Relaxed crystal structures

Fe5Co3 (P4/mbm), relaxed in r2SCAN:
{"group": "P4/mbm", "cell": {"a": 11.355, "c": 2.827}, "sites": [["Fe", "2a", 0, 0, 0], ["Fe", "2d", 0, 0.5, 0], ["Fe", "8i", 0.2497, -0.0006, 0], ["Fe", "4g", 0.2505, 0.7505, 0], ["Fe", "4h", 0.1251, 0.6251, 0.5], ["Co", "4h", 0.3746, 0.8746, 0.5], ["Co", "8j", 0.1248, 0.1246, 0.5]]}

Fe4Co4Rh (P4/mbm), relaxed in r2SCAN:
{"group": "P4/mbm", "cell": {"a": 12.166, "c": 2.882}, "sites": [["Co", "2a", 0, 0, 0], ["Fe", "8i", 0.3327, -0.0057, 0], ["Fe", "8i", 0.1593, 0.1644, 0], ["Co", "2c", 0, 0.5, 0.5], ["Co", "8j", 0.1663, 0.0009, 0.5], ["Rh", "4h", 0.1668, 0.6668, 0.5], ["Co", "4h", 0.3317, 0.8317, 0.5]]}

Fe8Co7Rh3 (P4/mbm), relaxed in r2SCAN:
{"group": "P4/mbm", "cell": {"a": 12.256, "c": 2.882}, "sites": [["Rh", "2a", 0, 0, 0], ["Fe", "8i", 0.3344, -0.0056, 0], ["Fe", "8i", 0.16, 0.1654, 0], ["Co", "2c", 0, 0.5, 0.5], ["Co", "8j", 0.1731, 0.0006, 0.5], ["Rh", "4h", 0.1665, 0.6665, 0.5], ["Co", "4h", 0.332, 0.832, 0.5]]}

Fe3B2 (Immm), relaxed in r2SCAN:
{"group": "Immm", "cell": {"a": 6.507, "b": 4.554, "c": 3.024}, "sites": [["Fe", "2a", 0, 0, 0], ["Fe", "4f", 0.2068, 0.5, 0], ["B", "4h", 0, 0.3101, 0.5]]}
